Relaxed structures from a DFT study of SiHCl3 adsorbed on Si-terminated tetragonal WSi2(112)

They can include metastable forms and reference structures, such as a clean host or a free molecule. Learned potentials proposed many of the starting structures, and made any amorphous part.

A slab (Cl3HSi61W24), relaxed in rev-vdW-DF2 with the first 48 atoms held:
89
Lattice="12.8777 0 0 -3.2607 9.6582 0 0 0 27.5" pbc="T T F"
Si 3.079 3.092 6
Si 9.518 3.092 6
Si -0.154 6.311 6
Si 6.285 6.311 6
Si 3.051 9.531 6
Si 9.49 9.531 6
Si 5.51 2.3 6.67
Si 11.949 2.3 6.67
Si 2.276 5.519 6.67
Si 8.715 5.519 6.67
Si -0.957 8.739 6.67
Si 5.482 8.739 6.67
W 1.479 1.485 7.322
W 7.918 1.485 7.322
W 4.685 4.705 7.322
W 11.124 4.705 7.322
W 1.451 7.924 7.322
W 7.89 7.924 7.322
Si 3.887 0.671 7.973
Si 10.326 0.671 7.973
Si 0.654 3.89 7.973
Si 7.093 3.89 7.973
Si 3.86 7.109 7.973
Si 10.299 7.109 7.973
Si 3.085 3.098 8.643
Si 9.524 3.098 8.643
Si -0.148 6.317 8.643
Si 6.29 6.317 8.643
Si 3.057 9.537 8.643
Si 9.496 9.537 8.643
W 5.493 2.283 9.294
W 11.932 2.283 9.294
W 2.26 5.503 9.294
W 8.699 5.503 9.294
W -0.973 8.722 9.294
W 5.465 8.722 9.294
Si 1.462 1.468 9.946
Si 7.901 1.468 9.946
Si 4.668 4.688 9.946
Si 11.107 4.688 9.946
Si 1.435 7.907 9.946
Si 7.874 7.907 9.946
Si 3.893 0.676 10.616
Si 10.332 0.676 10.616
Si 0.66 3.896 10.616
Si 7.099 3.896 10.616
Si 3.866 7.115 10.616
Si 10.304 7.115 10.616
W 3.077 3.09 11.271
W 9.516 3.09 11.271
W -0.156 6.309 11.272
W 6.283 6.308 11.27
W 3.049 9.528 11.268
W 9.488 9.529 11.271
Si 5.505 2.298 11.881
Si 11.943 2.3 11.882
Si 2.269 5.52 11.877
Si 8.71 5.518 11.882
Si -0.961 8.736 11.878
Si 5.478 8.738 11.879
Si 1.462 1.457 12.759
Si 7.903 1.456 12.765
Si 4.672 4.674 12.759
Si 11.11 4.677 12.766
Si 1.437 7.896 12.767
Si 7.875 7.894 12.764
W 3.917 0.705 13.176
W 10.355 0.703 13.179
W 0.684 3.922 13.177
W 7.122 3.922 13.178
W 3.893 7.143 13.175
W 10.327 7.142 13.176
Si 3.086 3.048 13.888
Si 9.526 3.056 13.886
Si -0.144 6.279 13.89
Si 6.293 6.272 13.887
Si 3.063 9.495 13.877
Si 9.495 9.496 13.886
Si -0.744 2.229 14.389
Si 5.696 2.223 14.39
Si 2.483 5.428 14.374
Si 8.902 5.445 14.39
Si -0.801 8.686 14.381
Si 5.672 8.659 14.386
H 1.636 8.044 15.988
Si 1.927 8.191 17.428
Cl 3.47 9.518 17.68
Cl 2.458 6.374 18.204
Cl 0.263 8.892 18.391

A slab (Cl3HSi61W24), relaxed in rev-vdW-DF2 with the first 48 atoms held:
89
Lattice="12.8777 0 0 -3.2607 9.6582 0 0 0 27.5" pbc="T T F"
Si 3.079 3.092 6
Si 9.518 3.092 6
Si -0.154 6.311 6
Si 6.285 6.311 6
Si 3.051 9.531 6
Si 9.49 9.531 6
Si 5.51 2.3 6.67
Si 11.949 2.3 6.67
Si 2.276 5.519 6.67
Si 8.715 5.519 6.67
Si -0.957 8.739 6.67
Si 5.482 8.739 6.67
W 1.479 1.485 7.322
W 7.918 1.485 7.322
W 4.685 4.705 7.322
W 11.124 4.705 7.322
W 1.451 7.924 7.322
W 7.89 7.924 7.322
Si 3.887 0.671 7.973
Si 10.326 0.671 7.973
Si 0.654 3.89 7.973
Si 7.093 3.89 7.973
Si 3.86 7.109 7.973
Si 10.299 7.109 7.973
Si 3.085 3.098 8.643
Si 9.524 3.098 8.643
Si -0.148 6.317 8.643
Si 6.29 6.317 8.643
Si 3.057 9.537 8.643
Si 9.496 9.537 8.643
W 5.493 2.283 9.294
W 11.932 2.283 9.294
W 2.26 5.503 9.294
W 8.699 5.503 9.294
W -0.973 8.722 9.294
W 5.465 8.722 9.294
Si 1.462 1.468 9.946
Si 7.901 1.468 9.946
Si 4.668 4.688 9.946
Si 11.107 4.688 9.946
Si 1.435 7.907 9.946
Si 7.874 7.907 9.946
Si 3.893 0.676 10.616
Si 10.332 0.676 10.616
Si 0.66 3.896 10.616
Si 7.099 3.896 10.616
Si 3.866 7.115 10.616
Si 10.304 7.115 10.616
W 3.077 3.089 11.27
W 9.516 3.09 11.27
W -0.156 6.309 11.27
W 6.284 6.308 11.274
W 3.048 9.529 11.273
W 9.489 9.528 11.271
Si 5.504 2.299 11.882
Si 11.945 2.3 11.881
Si 2.27 5.518 11.882
Si 8.711 5.517 11.884
Si -0.962 8.738 11.883
Si 5.475 8.74 11.869
Si 1.464 1.456 12.765
Si 7.903 1.457 12.767
Si 4.669 4.675 12.761
Si 11.11 4.677 12.762
Si 1.437 7.895 12.764
Si 7.88 7.894 12.758
W 3.917 0.704 13.179
W 10.357 0.705 13.168
W 0.683 3.923 13.178
W 7.124 3.923 13.179
W 3.889 7.142 13.173
W 10.328 7.142 13.179
Si 3.087 3.054 13.886
Si 9.529 3.052 13.885
Si -0.145 6.273 13.886
Si 6.29 6.267 13.892
Si 3.061 9.489 13.891
Si 9.497 9.494 13.887
Si -0.746 2.224 14.389
Si 5.701 2.22 14.388
Si 2.472 5.441 14.39
Si 8.908 5.439 14.394
Si -0.766 8.66 14.391
Si 5.686 8.652 14.353
Cl 8.451 1.903 17.235
Cl 7.897 9.611 17.598
Cl 4.833 8.277 17.723
Si 9.225 0.266 18.186
H 9.186 0.482 19.645

A slab (Cl3HSi61W24), relaxed in rev-vdW-DF2 with the first 48 atoms held:
89
Lattice="12.8777 0 0 -3.2607 9.6582 0 0 0 27.5" pbc="T T F"
Si 3.079 3.092 6
Si 9.518 3.092 6
Si -0.154 6.311 6
Si 6.285 6.311 6
Si 3.051 9.531 6
Si 9.49 9.531 6
Si 5.51 2.3 6.67
Si 11.949 2.3 6.67
Si 2.276 5.519 6.67
Si 8.715 5.519 6.67
Si -0.957 8.739 6.67
Si 5.482 8.739 6.67
W 1.479 1.485 7.322
W 7.918 1.485 7.322
W 4.685 4.705 7.322
W 11.124 4.705 7.322
W 1.451 7.924 7.322
W 7.89 7.924 7.322
Si 3.887 0.671 7.973
Si 10.326 0.671 7.973
Si 0.654 3.89 7.973
Si 7.093 3.89 7.973
Si 3.86 7.109 7.973
Si 10.299 7.109 7.973
Si 3.085 3.098 8.643
Si 9.524 3.098 8.643
Si -0.148 6.317 8.643
Si 6.29 6.317 8.643
Si 3.057 9.537 8.643
Si 9.496 9.537 8.643
W 5.493 2.283 9.294
W 11.932 2.283 9.294
W 2.26 5.503 9.294
W 8.699 5.503 9.294
W -0.973 8.722 9.294
W 5.465 8.722 9.294
Si 1.462 1.468 9.946
Si 7.901 1.468 9.946
Si 4.668 4.688 9.946
Si 11.107 4.688 9.946
Si 1.435 7.907 9.946
Si 7.874 7.907 9.946
Si 3.893 0.676 10.616
Si 10.332 0.676 10.616
Si 0.66 3.896 10.616
Si 7.099 3.896 10.616
Si 3.866 7.115 10.616
Si 10.304 7.115 10.616
W 3.077 3.09 11.271
W 9.516 3.09 11.271
W -0.157 6.309 11.271
W 6.283 6.309 11.271
W 3.05 9.529 11.27
W 9.488 9.528 11.271
Si 5.505 2.298 11.883
Si 11.943 2.299 11.881
Si 2.269 5.52 11.877
Si 8.71 5.518 11.882
Si -0.961 8.736 11.883
Si 5.478 8.738 11.88
Si 1.464 1.456 12.761
Si 7.905 1.459 12.761
Si 4.672 4.674 12.759
Si 11.11 4.676 12.764
Si 1.437 7.896 12.767
Si 7.876 7.894 12.764
W 3.918 0.705 13.175
W 10.356 0.704 13.178
W 0.684 3.923 13.176
W 7.122 3.922 13.179
W 3.891 7.142 13.17
W 10.329 7.142 13.178
Si 3.085 3.048 13.889
Si 9.527 3.054 13.886
Si -0.145 6.274 13.89
Si 6.291 6.272 13.889
Si 3.064 9.495 13.882
Si 9.498 9.493 13.886
Si -0.738 2.224 14.387
Si 5.694 2.223 14.393
Si 2.481 5.429 14.373
Si 8.908 5.441 14.389
Si -0.78 8.671 14.393
Si 5.672 8.658 14.384
H 1.815 8.316 16.042
Si 2.008 7.878 17.44
Cl 1.032 6.1 17.745
Cl 4.006 7.628 17.82
Cl 1.246 9.295 18.702

A slab (Cl3HSi61W24), relaxed in rev-vdW-DF2 with the first 48 atoms held:
89
Lattice="12.8777 0 0 -3.2607 9.6582 0 0 0 27.5" pbc="T T F"
Si 3.079 3.092 6
Si 9.518 3.092 6
Si -0.154 6.311 6
Si 6.285 6.311 6
Si 3.051 9.531 6
Si 9.49 9.531 6
Si 5.51 2.3 6.67
Si 11.949 2.3 6.67
Si 2.276 5.519 6.67
Si 8.715 5.519 6.67
Si -0.957 8.739 6.67
Si 5.482 8.739 6.67
W 1.479 1.485 7.322
W 7.918 1.485 7.322
W 4.685 4.705 7.322
W 11.124 4.705 7.322
W 1.451 7.924 7.322
W 7.89 7.924 7.322
Si 3.887 0.671 7.973
Si 10.326 0.671 7.973
Si 0.654 3.89 7.973
Si 7.093 3.89 7.973
Si 3.86 7.109 7.973
Si 10.299 7.109 7.973
Si 3.085 3.098 8.643
Si 9.524 3.098 8.643
Si -0.148 6.317 8.643
Si 6.29 6.317 8.643
Si 3.057 9.537 8.643
Si 9.496 9.537 8.643
W 5.493 2.283 9.294
W 11.932 2.283 9.294
W 2.26 5.503 9.294
W 8.699 5.503 9.294
W -0.973 8.722 9.294
W 5.465 8.722 9.294
Si 1.462 1.468 9.946
Si 7.901 1.468 9.946
Si 4.668 4.688 9.946
Si 11.107 4.688 9.946
Si 1.435 7.907 9.946
Si 7.874 7.907 9.946
Si 3.893 0.676 10.616
Si 10.332 0.676 10.616
Si 0.66 3.896 10.616
Si 7.099 3.896 10.616
Si 3.866 7.115 10.616
Si 10.304 7.115 10.616
W 3.077 3.09 11.27
W 9.516 3.09 11.268
W -0.156 6.309 11.271
W 6.282 6.309 11.27
W 3.05 9.529 11.271
W 9.49 9.528 11.272
Si 5.505 2.299 11.883
Si 11.942 2.301 11.873
Si 2.272 5.519 11.881
Si 8.71 5.518 11.881
Si -0.961 8.736 11.883
Si 5.477 8.738 11.883
Si 1.468 1.455 12.758
Si 7.903 1.457 12.768
Si 4.67 4.676 12.764
Si 11.109 4.676 12.767
Si 1.437 7.895 12.765
Si 7.874 7.894 12.762
W 3.917 0.704 13.178
W 10.357 0.703 13.172
W 0.686 3.924 13.175
W 7.122 3.924 13.174
W 3.889 7.143 13.178
W 10.329 7.142 13.179
Si 3.087 3.054 13.886
Si 9.527 3.054 13.881
Si -0.146 6.272 13.889
Si 6.292 6.275 13.886
Si 3.06 9.495 13.888
Si 9.496 9.486 13.888
Si -0.723 2.209 14.364
Si 5.692 2.23 14.393
Si 2.465 5.442 14.389
Si 8.899 5.442 14.385
Si -0.764 8.658 14.392
Si 5.674 8.665 14.392
Cl 8.42 2.223 17.266
Cl 11.007 4.33 17.414
Cl 11.506 1.042 17.762
Si 10.225 2.59 18.155
H 10.043 2.714 19.614

A slab (Cl3HSi61W24), relaxed in rev-vdW-DF2 with the first 48 atoms held:
89
Lattice="12.8777 0 0 -3.2607 9.6582 0 0 0 27.5" pbc="T T F"
Si 3.079 3.092 6
Si 9.518 3.092 6
Si -0.154 6.311 6
Si 6.285 6.311 6
Si 3.051 9.531 6
Si 9.49 9.531 6
Si 5.51 2.3 6.67
Si 11.949 2.3 6.67
Si 2.276 5.519 6.67
Si 8.715 5.519 6.67
Si -0.957 8.739 6.67
Si 5.482 8.739 6.67
W 1.479 1.485 7.322
W 7.918 1.485 7.322
W 4.685 4.705 7.322
W 11.124 4.705 7.322
W 1.451 7.924 7.322
W 7.89 7.924 7.322
Si 3.887 0.671 7.973
Si 10.326 0.671 7.973
Si 0.654 3.89 7.973
Si 7.093 3.89 7.973
Si 3.86 7.109 7.973
Si 10.299 7.109 7.973
Si 3.085 3.098 8.643
Si 9.524 3.098 8.643
Si -0.148 6.317 8.643
Si 6.29 6.317 8.643
Si 3.057 9.537 8.643
Si 9.496 9.537 8.643
W 5.493 2.283 9.294
W 11.932 2.283 9.294
W 2.26 5.503 9.294
W 8.699 5.503 9.294
W -0.973 8.722 9.294
W 5.465 8.722 9.294
Si 1.462 1.468 9.946
Si 7.901 1.468 9.946
Si 4.668 4.688 9.946
Si 11.107 4.688 9.946
Si 1.435 7.907 9.946
Si 7.874 7.907 9.946
Si 3.893 0.676 10.616
Si 10.332 0.676 10.616
Si 0.66 3.896 10.616
Si 7.099 3.896 10.616
Si 3.866 7.115 10.616
Si 10.304 7.115 10.616
W 3.077 3.09 11.27
W 9.516 3.09 11.27
W -0.155 6.309 11.27
W 6.282 6.31 11.271
W 3.049 9.528 11.271
W 9.489 9.529 11.269
Si 5.504 2.299 11.881
Si 11.944 2.299 11.883
Si 2.271 5.518 11.882
Si 8.709 5.52 11.88
Si -0.961 8.738 11.88
Si 5.478 8.736 11.883
Si 1.466 1.46 12.761
Si 7.902 1.457 12.762
Si 4.671 4.677 12.764
Si 11.109 4.675 12.762
Si 1.437 7.894 12.765
Si 7.875 7.897 12.767
W 3.917 0.703 13.178
W 10.356 0.706 13.173
W 0.683 3.922 13.179
W 7.122 3.923 13.176
W 3.889 7.142 13.177
W 10.331 7.142 13.17
Si 3.087 3.055 13.886
Si 9.524 3.053 13.888
Si -0.147 6.273 13.888
Si 6.294 6.278 13.89
Si 3.058 9.495 13.886
Si 9.503 9.498 13.88
Si 5.694 2.229 14.388
Si 12.123 2.229 14.394
Si 2.465 5.443 14.389
Si 8.907 5.44 14.382
Si -0.775 8.663 14.386
Si 5.647 8.681 14.393
H 8.263 8.307 15.945
Si 8.362 8.014 17.389
Cl 7.3 6.313 17.817
Cl -2.551 7.739 17.899
Cl 7.593 9.586 18.447
